Relaxed point defects in Bi14Te13S8 (R-3)

Each is one defect in a periodic cell, named by the atoms that it adds and removes. Nearby atoms may have rearranged, and its site needn't be the most stable one. Unless it was free, the lattice is the bulk crystal's, which may come from another functional.

Nb in place of one Bi atom (Bi27NbS16Te26, charge +2), loosely relaxed in r2SCAN+rVV10:
70
Lattice="-11.2059 0 0 -5.603 -9.7046 0 -5.603 -3.2349 20.4549" pbc="T T T"
S -4.759 -5.534 0.021
S -8.033 -2.825 0.005
S -4.03 -1.349 0.011
Bi -10.405 -8.688 1.72
Bi -13.529 -6.056 1.708
Bi -9.689 -4.666 1.705
Bi -5.608 -3.245 1.79
Bi -6.408 -7.297 1.873
Bi -1.707 -1.9 1.876
Bi -8.721 -0.504 1.872
S -11.221 -6.455 3.102
Te -8.03 -9.177 3.585
Te -15.178 -7.855 3.577
Te -7.33 -4.972 3.602
Te -3.26 -3.84 3.614
Te -10.454 -2.323 3.565
Te -6.277 -0.878 3.604
Te -12.819 -8.307 6.574
Te -7.964 -2.659 6.615
Te -3.913 -1.555 6.604
Te -11.933 -4.121 6.651
Te -8.577 -7.039 6.814
Te -5.051 -5.753 6.751
S -16.901 -9.426 7.299
Bi -10.431 -8.859 8.256
Bi -13.686 -5.966 8.277
Bi -9.496 -4.627 8.368
Bi -5.6 -3.301 8.395
Bi -14.382 -10.162 8.508
Bi -12.787 -1.841 8.494
Nb -6.317 -7.623 8.73
S -7.07 -5.494 10.05
S -7.773 -9.004 10.083
S -15.517 -7.722 10.076
S -12.177 -10.632 10.158
Te -11.234 -6.502 10.227
S -14.306 -3.588 10.15
S -10.326 -2.258 10.281
Bi -9.7 -11.174 11.946
Bi -8.031 -2.754 11.944
Bi -16.025 -5.481 11.989
Bi -16.798 -9.717 12.127
Bi -8.715 -6.925 12.118
Bi -12 -4.08 12.076
Bi -12.841 -8.362 12.167
S -5.576 -3.184 13.28
Te -18.567 -11.446 13.825
Te -10.451 -8.811 13.815
Te -13.624 -5.931 13.817
Te -9.584 -4.62 13.827
Te -14.437 -10.328 13.894
Te -17.488 -7.303 13.888
Te -16.15 -12.075 16.839
Te -19.172 -9.115 16.834
Te -15.083 -7.971 16.844
Te -11.965 -10.619 16.879
Te -7.248 -5.076 16.874
Te -14.396 -3.758 16.876
S -11.203 -6.488 17.342
Bi -13.704 -12.433 18.582
Bi -20.725 -11.043 18.584
Bi -16.018 -5.647 18.579
Bi -16.812 -9.704 18.653
Bi -12.722 -8.277 18.741
Bi -8.888 -6.883 18.734
Bi -12.018 -4.257 18.732
S -18.379 -11.591 20.423
S -14.4 -10.124 20.433
S -17.668 -7.412 20.415
Te -5.607 -3.236 20.451

Nb in place of one Bi atom (Bi27NbS16Te26, atomic moments summing to 1.7 μB), loosely relaxed in r2SCAN+rVV10:
70
Lattice="-11.2059 0 0 -5.603 -9.7046 0 -5.603 -3.2349 20.4549" pbc="T T T"
S -4.75 -5.54 0.033
S -8.046 -2.831 0.017
S -4.042 -1.349 0.023
Te -0.012 -0.009 0.006
Bi -10.41 -8.697 1.73
Bi -13.541 -6.057 1.721
Bi -9.688 -4.666 1.716
Bi -5.611 -3.245 1.807
Bi -6.41 -7.309 1.883
Bi -1.701 -1.899 1.883
Bi -8.73 -0.505 1.881
S -11.224 -6.46 3.104
Te -8.033 -9.185 3.589
Te -15.183 -7.862 3.589
Te -7.335 -4.984 3.601
Te -3.257 -3.831 3.606
Te -10.455 -2.327 3.576
Te -6.287 -0.878 3.611
Te -12.829 -8.303 6.628
Te -7.969 -2.653 6.636
Te -3.875 -1.507 6.64
Te -11.936 -4.114 6.667
Te -8.592 -7.04 6.789
Te -5.033 -5.71 6.769
S -16.856 -9.536 7.255
Bi -10.393 -8.846 8.304
Bi -13.697 -5.934 8.309
Bi -9.486 -4.631 8.343
Bi -5.582 -3.269 8.403
Bi -14.483 -10.113 8.497
Bi -12.685 -1.747 8.506
Nb -6.354 -7.522 8.675
S -7.819 -9.08 10.115
S -15.47 -7.792 10.125
S -7.111 -5.396 10.073
S -12.127 -10.619 10.224
Te -11.208 -6.48 10.228
S -14.371 -3.654 10.202
S -10.337 -2.269 10.273
Bi -9.7 -11.161 11.911
Bi -15.987 -5.49 11.912
Bi -7.967 -2.785 11.931
Bi -16.815 -9.693 12.028
Bi -12.843 -8.387 12.096
Bi -8.684 -6.95 12.072
Bi -12.005 -4.075 12.078
S -5.575 -3.198 13.265
Te -18.565 -11.443 13.796
Te -14.427 -10.33 13.816
Te -10.455 -8.815 13.773
Te -17.477 -7.323 13.846
Te -13.624 -5.953 13.783
Te -9.577 -4.634 13.796
Te -16.15 -12.076 16.851
Te -11.97 -10.621 16.892
Te -19.183 -9.123 16.852
Te -15.091 -7.971 16.858
Te -7.253 -5.079 16.877
Te -14.405 -3.762 16.88
S -11.209 -6.489 17.361
Bi -13.706 -12.44 18.588
Bi -20.736 -11.05 18.594
Bi -16.022 -5.642 18.585
Bi -16.819 -9.709 18.657
Bi -8.886 -6.89 18.742
Bi -12.024 -4.249 18.735
Bi -12.738 -8.281 18.75
S -18.38 -11.597 20.435
S -14.401 -10.118 20.441
S -17.682 -7.412 20.427

Nb in place of one Bi atom (Bi27NbS16Te26, charge +1, atomic moments summing to 0.9 μB), loosely relaxed in r2SCAN+rVV10:
70
Lattice="-11.2059 0 0 -5.603 -9.7046 0 -5.603 -3.2349 20.4549" pbc="T T T"
S -4.756 -5.536 0.021
S -8.04 -2.825 0.005
S -4.035 -1.346 0.012
Bi -10.406 -8.691 1.721
Bi -13.537 -6.054 1.709
Bi -9.688 -4.663 1.704
Bi -5.611 -3.242 1.791
Bi -6.41 -7.298 1.875
Bi -1.706 -1.9 1.877
Bi -8.721 -0.501 1.873
S -11.223 -6.454 3.098
Te -8.032 -9.178 3.588
Te -15.182 -7.853 3.582
Te -7.334 -4.969 3.601
Te -3.264 -3.837 3.615
Te -10.453 -2.319 3.566
Te -6.277 -0.877 3.607
Te -12.828 -8.303 6.596
Te -11.905 -4.131 6.635
Te -7.963 -2.649 6.629
Te -3.886 -1.551 6.631
Te -8.575 -7.045 6.817
Te -5.056 -5.741 6.764
S -16.881 -9.5 7.32
Bi -10.419 -8.864 8.28
Bi -13.687 -5.937 8.281
Bi -9.487 -4.623 8.362
Bi -5.595 -3.287 8.422
Bi -14.431 -10.145 8.503
Bi -12.722 -1.818 8.507
Nb -6.313 -7.563 8.74
S -7.796 -9.049 10.069
S -15.469 -7.713 10.079
S -7.102 -5.432 10.097
S -12.131 -10.61 10.207
Te -11.234 -6.493 10.219
S -14.368 -3.651 10.203
S -10.325 -2.267 10.281
Bi -9.724 -11.171 11.928
Bi -8.006 -2.778 11.942
Bi -16.007 -5.471 11.958
Bi -16.807 -9.713 12.079
Bi -12.835 -8.381 12.14
Bi -8.7 -6.944 12.089
Bi -12.019 -4.082 12.076
S -5.584 -3.19 13.29
Te -18.561 -11.437 13.805
Te -10.456 -8.825 13.807
Te -13.626 -5.936 13.808
Te -9.58 -4.625 13.806
Te -14.438 -10.334 13.862
Te -17.49 -7.317 13.862
Te -16.149 -12.075 16.837
Te -19.177 -9.119 16.834
Te -15.087 -7.974 16.841
Te -11.969 -10.619 16.881
Te -7.251 -5.077 16.868
Te -14.398 -3.755 16.873
S -11.206 -6.487 17.343
Bi -13.707 -12.436 18.582
Bi -20.73 -11.042 18.585
Bi -16.816 -9.706 18.649
Bi -16.02 -5.645 18.572
Bi -12.731 -8.277 18.738
Bi -8.887 -6.887 18.732
Bi -12.02 -4.252 18.728
S -18.378 -11.593 20.422
S -14.398 -10.119 20.432
S -17.677 -7.407 20.415
Te -5.609 -3.238 20.451

Nb in place of one Bi atom (Bi27NbS16Te26, charge -2, atomic moments summing to 1.8 μB), loosely relaxed in r2SCAN+rVV10:
70
Lattice="-11.2059 0 0 -5.603 -9.7046 0 -5.603 -3.2349 20.4549" pbc="T T T"
S -4.762 -5.544 0.025
S -8.05 -2.822 0.005
S -4.039 -1.341 0.011
Bi -10.41 -8.687 1.714
Bi -13.543 -6.055 1.701
Bi -9.684 -4.661 1.697
Bi -5.607 -3.242 1.787
Bi -6.414 -7.3 1.859
Bi -1.696 -1.893 1.873
Bi -8.717 -0.5 1.864
S -11.236 -6.462 3.077
Te -8.039 -9.18 3.576
Te -15.177 -7.849 3.566
Te -7.342 -4.984 3.581
Te -3.249 -3.823 3.587
Te -10.455 -2.33 3.558
Te -6.293 -0.891 3.595
Te -12.822 -8.314 6.647
Te -7.991 -2.651 6.634
Te -3.877 -1.492 6.638
Te -5.022 -5.695 6.739
Te -11.944 -4.114 6.663
Te -8.6 -7.013 6.791
S -16.837 -9.555 7.256
Bi -10.372 -8.836 8.325
Bi -13.721 -5.94 8.294
Bi -9.499 -4.622 8.347
Bi -5.589 -3.262 8.389
Bi -14.502 -10.101 8.5
Bi -12.685 -1.745 8.5
Nb -6.363 -7.488 8.629
S -7.797 -9.075 10.103
S -15.468 -7.78 10.102
S -7.129 -5.334 10.103
S -12.071 -10.623 10.212
Te -11.218 -6.479 10.22
S -14.391 -3.661 10.2
S -10.361 -2.277 10.284
Bi -9.702 -11.149 11.88
Bi -15.992 -5.487 11.877
Bi -7.95 -2.797 11.906
Bi -16.803 -9.698 12.016
Bi -8.676 -6.96 12.028
Bi -12.854 -8.394 12.093
Bi -12.014 -4.06 12.057
S -5.577 -3.193 13.241
Te -18.56 -11.438 13.781
Te -14.41 -10.339 13.816
Te -10.455 -8.814 13.752
Te -17.485 -7.325 13.823
Te -13.626 -5.962 13.773
Te -9.575 -4.626 13.764
Te -16.142 -12.06 16.843
Te -19.186 -9.123 16.847
Te -11.961 -10.601 16.887
Te -15.084 -7.964 16.855
Te -7.26 -5.081 16.879
Te -14.391 -3.759 16.877
S -11.196 -6.475 17.368
Bi -13.714 -12.436 18.578
Bi -20.736 -11.045 18.582
Bi -16.016 -5.643 18.585
Bi -16.816 -9.704 18.653
Bi -12.739 -8.276 18.741
Bi -8.882 -6.884 18.741
Bi -12.019 -4.247 18.74
S -18.378 -11.591 20.427
S -14.403 -10.122 20.432
S -17.666 -7.4 20.408
Te -5.614 -3.242 20.448

Nb in place of one Bi atom (Bi27NbS16Te26, charge -1, atomic moments summing to 2.4 μB), loosely relaxed in r2SCAN+rVV10:
70
Lattice="-11.2059 0 0 -5.603 -9.7046 0 -5.603 -3.2349 20.4549" pbc="T T T"
S -4.753 -5.547 0.03
S -8.053 -2.837 0.014
S -4.045 -1.35 0.022
Te -0.014 -0.014 0.002
Bi -10.414 -8.699 1.727
Bi -13.544 -6.061 1.718
Bi -9.69 -4.669 1.713
Bi -5.612 -3.249 1.804
Bi -6.414 -7.311 1.877
Bi -1.702 -1.901 1.884
Bi -8.729 -0.508 1.879
S -11.231 -6.467 3.1
Te -8.037 -9.185 3.591
Te -15.185 -7.864 3.587
Te -7.338 -4.989 3.599
Te -3.258 -3.837 3.607
Te -10.457 -2.33 3.577
Te -6.289 -0.888 3.612
Te -12.825 -8.319 6.645
Te -7.98 -2.663 6.642
Te -3.876 -1.512 6.648
Te -11.936 -4.13 6.669
Te -8.596 -7.036 6.801
Te -5.031 -5.72 6.762
S -16.835 -9.573 7.263
Bi -10.383 -8.851 8.319
Bi -13.707 -5.949 8.304
Bi -9.486 -4.636 8.353
Bi -5.583 -3.278 8.402
Bi -14.493 -10.12 8.499
Bi -12.679 -1.763 8.503
Nb -6.358 -7.516 8.653
S -7.804 -9.086 10.106
S -15.466 -7.789 10.106
S -7.122 -5.371 10.102
S -12.075 -10.631 10.226
Te -11.217 -6.49 10.22
S -14.384 -3.678 10.209
S -10.347 -2.284 10.286
Bi -9.704 -11.165 11.894
Bi -15.987 -5.497 11.895
Bi -7.951 -2.803 11.917
Bi -16.803 -9.711 12.017
Bi -8.674 -6.965 12.042
Bi -12.845 -8.402 12.095
Bi -12.008 -4.077 12.073
S -5.574 -3.204 13.257
Te -18.55 -11.448 13.789
Te -14.419 -10.346 13.814
Te -10.453 -8.828 13.762
Te -17.479 -7.339 13.832
Te -13.621 -5.972 13.782
Te -9.565 -4.641 13.776
Te -16.151 -12.08 16.844
Te -19.186 -9.126 16.847
Te -11.972 -10.622 16.885
Te -15.09 -7.971 16.852
Te -7.259 -5.086 16.871
Te -14.4 -3.763 16.873
S -11.209 -6.491 17.365
Bi -13.71 -12.444 18.581
Bi -20.739 -11.051 18.587
Bi -16.023 -5.645 18.581
Bi -16.818 -9.713 18.652
Bi -12.743 -8.286 18.747
Bi -8.886 -6.894 18.741
Bi -12.026 -4.251 18.738
S -18.38 -11.599 20.432
S -14.407 -10.125 20.441
S -17.678 -7.412 20.421

Nb in place of one Bi atom (Bi27NbS16Te26, charge +2), loosely relaxed in HSE06:
70
Lattice="-11.2059 0 0 -5.603 -9.7046 0 -5.603 -3.2349 20.4549" pbc="T T T"
S -4.762 -5.535 0.025
S -8.033 -2.82 0.006
S -4.028 -1.353 0.012
Bi -10.41 -8.69 1.704
Bi -13.527 -6.052 1.689
Bi -9.683 -4.671 1.685
Bi -5.607 -3.242 1.785
Bi -6.406 -7.306 1.861
Bi -1.695 -1.895 1.86
Bi -8.727 -0.501 1.862
S -11.22 -6.456 3.052
Te -8.035 -9.187 3.535
Te -15.172 -7.852 3.535
Te -10.446 -2.335 3.52
Te -7.324 -4.971 3.557
Te -3.254 -3.824 3.565
Te -6.281 -0.88 3.572
Te -12.813 -8.312 6.615
Te -3.928 -1.54 6.634
Te -11.937 -4.115 6.694
Te -7.951 -2.664 6.658
Te -5.075 -5.789 6.82
Te -8.543 -7.037 6.861
S -16.918 -9.394 7.324
Bi -10.42 -8.834 8.263
Bi -13.686 -5.969 8.276
Bi -9.492 -4.644 8.367
Bi -5.593 -3.315 8.39
Bi -14.375 -10.168 8.525
Bi -12.805 -1.836 8.498
Nb -6.317 -7.65 8.775
S -7.068 -5.505 10.032
S -12.197 -10.622 10.148
S -7.771 -9.003 10.092
S -15.522 -7.729 10.071
S -14.288 -3.575 10.138
Te -11.234 -6.495 10.229
S -10.316 -2.254 10.289
Bi -9.692 -11.192 11.942
Bi -8.046 -2.735 11.933
Bi -16.031 -5.482 11.975
Bi -16.798 -9.721 12.126
Bi -8.717 -6.909 12.103
Bi -11.996 -4.089 12.066
Bi -12.821 -8.356 12.162
S -5.567 -3.186 13.235
Te -18.565 -11.446 13.796
Te -10.435 -8.824 13.772
Te -13.639 -5.925 13.771
Te -9.583 -4.615 13.792
Te -14.44 -10.325 13.86
Te -17.491 -7.303 13.854
Te -16.145 -12.073 16.873
Te -11.975 -10.611 16.926
Te -19.173 -9.119 16.874
Te -15.097 -7.968 16.88
Te -7.254 -5.085 16.917
Te -14.393 -3.756 16.921
S -11.206 -6.486 17.394
Bi -13.701 -12.439 18.593
Bi -20.735 -11.045 18.595
Bi -16.02 -5.641 18.591
Bi -16.814 -9.706 18.657
Bi -12.016 -4.253 18.749
Bi -12.731 -8.271 18.759
Bi -8.892 -6.887 18.756
S -18.384 -11.584 20.424
S -14.401 -10.128 20.435
S -17.668 -7.413 20.413
Te -5.606 -3.235 20.448

Nb in place of one Bi atom (Bi27NbS16Te26, charge +1, atomic moments summing to 0.9 μB), loosely relaxed in HSE06:
70
Lattice="-11.2059 0 0 -5.603 -9.7046 0 -5.603 -3.2349 20.4549" pbc="T T T"
S -4.76 -5.535 0.028
S -8.042 -2.823 0.01
S -4.036 -1.351 0.016
Bi -10.414 -8.692 1.709
Bi -13.534 -6.051 1.694
Bi -9.685 -4.669 1.686
Bi -5.61 -3.237 1.788
Bi -6.41 -7.307 1.867
Bi -1.696 -1.895 1.862
Bi -8.731 -0.5 1.863
S -11.223 -6.456 3.053
Te -8.037 -9.187 3.539
Te -15.178 -7.853 3.539
Te -10.449 -2.332 3.523
Te -7.328 -4.971 3.556
Te -3.258 -3.822 3.565
Te -6.288 -0.878 3.573
Te -12.816 -8.309 6.634
Te -11.91 -4.103 6.679
Te -7.948 -2.659 6.668
Te -3.888 -1.538 6.668
Te -5.062 -5.755 6.817
Te -8.532 -7.041 6.855
S -16.903 -9.52 7.336
Bi -10.394 -8.839 8.28
Bi -13.672 -5.935 8.268
Bi -9.482 -4.647 8.354
Bi -5.579 -3.303 8.417
Bi -14.429 -10.155 8.502
Bi -12.723 -1.778 8.511
Nb -6.294 -7.574 8.774
S -7.8 -9.042 10.08
S -15.479 -7.719 10.064
S -7.105 -5.443 10.091
S -12.166 -10.6 10.184
Te -11.23 -6.488 10.218
S -14.365 -3.657 10.201
S -10.307 -2.269 10.284
Bi -9.715 -11.2 11.913
Bi -16.013 -5.458 11.945
Bi -8.031 -2.742 11.919
Bi -16.83 -9.706 12.074
Bi -12.814 -8.378 12.129
Bi -8.699 -6.934 12.057
Bi -12.016 -4.094 12.058
S -5.572 -3.189 13.245
Te -18.567 -11.436 13.77
Te -14.453 -10.323 13.824
Te -10.445 -8.843 13.753
Te -17.497 -7.323 13.828
Te -13.632 -5.938 13.762
Te -9.578 -4.621 13.755
Te -16.147 -12.071 16.875
Te -11.979 -10.61 16.929
Te -19.179 -9.122 16.879
Te -15.105 -7.968 16.884
Te -7.259 -5.084 16.915
Te -14.397 -3.751 16.922
S -11.214 -6.485 17.4
Bi -13.703 -12.439 18.594
Bi -20.741 -11.042 18.599
Bi -16.026 -5.637 18.589
Bi -16.822 -9.709 18.658
Bi -12.02 -4.247 18.748
Bi -12.744 -8.271 18.762
Bi -8.896 -6.89 18.757
S -18.387 -11.586 20.428
S -14.403 -10.123 20.438
S -17.68 -7.409 20.416
Te -5.612 -3.236 20.452

Nb in place of one Bi atom (Bi27NbS16Te26, atomic moments summing to 1.6 μB), relaxed in HSE06:
70
Lattice="-11.2059 0 0 -5.603 -9.7046 0 -5.603 -3.2349 20.4549" pbc="T T T"
S -4.753 -5.541 0.035
S -8.047 -2.827 0.016
S -4.037 -1.352 0.023
Te -0.01 -0.007 0.004
Bi -10.417 -8.701 1.714
Bi -13.54 -6.05 1.701
Bi -9.68 -4.672 1.695
Bi -5.609 -3.24 1.799
Bi -6.41 -7.31 1.871
Bi -1.693 -1.898 1.87
Bi -8.734 -0.504 1.872
S -11.223 -6.46 3.056
Te -8.038 -9.188 3.546
Te -15.182 -7.854 3.547
Te -10.45 -2.337 3.535
Te -7.326 -4.976 3.568
Te -3.261 -3.823 3.577
Te -6.29 -0.883 3.581
Te -12.835 -8.298 6.665
Te -11.941 -4.109 6.701
Te -7.956 -2.652 6.667
Te -3.88 -1.514 6.677
Te -8.579 -7.054 6.846
Te -5.026 -5.722 6.818
S -16.853 -9.543 7.299
Bi -10.403 -8.84 8.317
Bi -13.69 -5.936 8.329
Bi -9.484 -4.634 8.344
Bi -5.58 -3.275 8.411
Bi -14.485 -10.114 8.514
Bi -12.689 -1.741 8.518
Nb -6.361 -7.51 8.71
S -7.826 -9.083 10.126
S -15.46 -7.797 10.13
S -7.117 -5.396 10.079
S -12.124 -10.612 10.229
Te -11.203 -6.474 10.225
S -14.373 -3.664 10.206
S -10.337 -2.262 10.273
Bi -9.701 -11.181 11.895
Bi -15.989 -5.497 11.888
Bi -7.974 -2.753 11.91
Bi -16.826 -9.69 12.007
Bi -12.82 -8.392 12.084
Bi -8.685 -6.94 12.051
Bi -12.007 -4.074 12.068
S -5.58 -3.201 13.214
Te -10.439 -8.827 13.729
Te -13.63 -5.955 13.737
Te -18.566 -11.441 13.762
Te -14.428 -10.323 13.782
Te -17.48 -7.328 13.806
Te -9.567 -4.617 13.751
Te -16.146 -12.073 16.88
Te -11.979 -10.611 16.931
Te -19.177 -9.128 16.885
Te -15.101 -7.975 16.892
Te -7.257 -5.09 16.919
Te -14.398 -3.761 16.925
S -11.214 -6.489 17.409
Bi -13.702 -12.444 18.596
Bi -20.744 -11.047 18.602
Bi -16.024 -5.641 18.596
Bi -16.821 -9.713 18.665
Bi -12.75 -8.276 18.769
Bi -8.892 -6.897 18.763
Bi -12.019 -4.246 18.752
S -18.388 -11.593 20.436
S -14.4 -10.123 20.443
S -17.683 -7.412 20.426

Nb in place of one Bi atom (Bi27NbS16Te26, charge -1, atomic moments summing to 2.3 μB), relaxed in HSE06:
70
Lattice="-11.2059 0 0 -5.603 -9.7046 0 -5.603 -3.2349 20.4549" pbc="T T T"
S -4.76 -5.549 0.035
S -8.053 -2.831 0.015
S -4.04 -1.353 0.023
Te -0.011 -0.011 0
Bi -10.422 -8.699 1.702
Bi -13.544 -6.055 1.688
Bi -9.682 -4.673 1.684
Bi -5.61 -3.242 1.789
Bi -6.415 -7.313 1.859
Bi -1.693 -1.901 1.863
Bi -8.731 -0.508 1.866
S -11.232 -6.466 3.04
Te -8.045 -9.193 3.536
Te -15.18 -7.857 3.534
Te -10.454 -2.344 3.526
Te -7.331 -4.983 3.552
Te -3.26 -3.827 3.564
Te -6.294 -0.892 3.572
Te -12.833 -8.32 6.68
Te -11.933 -4.13 6.709
Te -7.97 -2.658 6.666
Te -3.883 -1.522 6.684
Te -5.066 -5.742 6.814
Te -8.552 -7.042 6.857
S -16.825 -9.584 7.314
Bi -10.391 -8.851 8.322
Bi -13.703 -5.954 8.319
Bi -9.477 -4.63 8.357
Bi -5.591 -3.276 8.417
Bi -14.49 -10.129 8.511
Bi -12.684 -1.759 8.513
Nb -6.347 -7.527 8.721
S -7.81 -9.069 10.108
S -15.459 -7.789 10.11
S -7.124 -5.373 10.111
S -12.066 -10.621 10.221
Te -11.224 -6.481 10.205
S -14.385 -3.686 10.204
S -10.347 -2.277 10.281
Bi -9.708 -11.186 11.873
Bi -15.989 -5.492 11.87
Bi -7.956 -2.78 11.892
Bi -16.812 -9.715 12.017
Bi -8.683 -6.943 12.031
Bi -12.813 -8.403 12.09
Bi -12.01 -4.076 12.059
S -5.575 -3.201 13.206
Te -10.439 -8.847 13.725
Te -13.633 -5.974 13.73
Te -9.556 -4.619 13.727
Te -18.545 -11.447 13.755
Te -14.429 -10.342 13.774
Te -17.492 -7.341 13.787
Te -16.144 -12.073 16.887
Te -11.98 -10.611 16.936
Te -19.179 -9.13 16.889
Te -15.099 -7.975 16.896
Te -7.264 -5.098 16.928
Te -14.396 -3.764 16.931
S -11.21 -6.491 17.422
Bi -13.709 -12.449 18.597
Bi -20.746 -11.048 18.6
Bi -16.024 -5.647 18.604
Bi -16.821 -9.716 18.668
Bi -12.753 -8.279 18.772
Bi -8.892 -6.902 18.77
Bi -12.019 -4.252 18.761
S -18.388 -11.598 20.432
S -14.405 -10.13 20.443
S -17.677 -7.413 20.42

Nb in place of one Bi atom (Bi27NbS16Te26, charge -2, atomic moments summing to 1.7 μB), loosely relaxed in HSE06:
70
Lattice="-11.2059 0 0 -5.603 -9.7046 0 -5.603 -3.2349 20.4549" pbc="T T T"
S -4.771 -5.545 0.029
S -8.049 -2.812 0.003
S -4.031 -1.344 0.01
Bi -10.416 -8.686 1.687
Bi -13.542 -6.05 1.671
Bi -9.678 -4.665 1.67
Bi -6.413 -7.3 1.837
Bi -5.604 -3.235 1.773
Bi -1.686 -1.895 1.852
Bi -8.716 -0.497 1.852
S -11.235 -6.461 3.018
Te -8.041 -9.186 3.518
Te -15.172 -7.84 3.513
Te -7.332 -4.976 3.528
Te -3.253 -3.818 3.542
Te -10.448 -2.341 3.509
Te -6.295 -0.892 3.556
Te -12.835 -8.321 6.691
Te -11.938 -4.109 6.718
Te -7.993 -2.647 6.666
Te -3.895 -1.507 6.687
Te -8.564 -7.014 6.85
Te -5.059 -5.712 6.796
S -16.829 -9.561 7.329
Bi -10.376 -8.836 8.321
Bi -13.72 -5.944 8.299
Bi -9.488 -4.623 8.361
Bi -5.605 -3.264 8.411
Bi -14.495 -10.117 8.522
Bi -12.69 -1.745 8.521
Nb -6.347 -7.508 8.71
S -7.808 -9.044 10.101
S -15.462 -7.774 10.104
S -7.133 -5.352 10.114
S -12.059 -10.611 10.203
Te -11.23 -6.476 10.204
S -14.391 -3.67 10.193
S -10.365 -2.278 10.281
Bi -9.699 -11.166 11.851
Bi -15.999 -5.477 11.858
Bi -7.954 -2.778 11.882
Bi -16.808 -9.705 12.021
Bi -8.688 -6.936 12.028
Bi -12.017 -4.059 12.036
Bi -12.825 -8.39 12.085
S -5.574 -3.186 13.183
Te -18.551 -11.437 13.739
Te -10.447 -8.835 13.712
Te -13.636 -5.961 13.72
Te -9.57 -4.6 13.71
Te -14.421 -10.334 13.766
Te -17.497 -7.331 13.776
Te -16.136 -12.053 16.882
Te -11.97 -10.597 16.936
Te -19.175 -9.123 16.887
Te -15.093 -7.967 16.896
Te -7.264 -5.093 16.93
Te -14.386 -3.753 16.927
S -11.196 -6.478 17.424
Bi -13.714 -12.442 18.591
Bi -20.739 -11.04 18.592
Bi -16.014 -5.643 18.602
Bi -16.816 -9.707 18.665
Bi -12.747 -8.272 18.764
Bi -8.882 -6.892 18.767
Bi -12.013 -4.249 18.76
S -18.386 -11.59 20.424
S -14.401 -10.13 20.434
S -17.659 -7.398 20.403
Te -5.609 -3.239 20.446
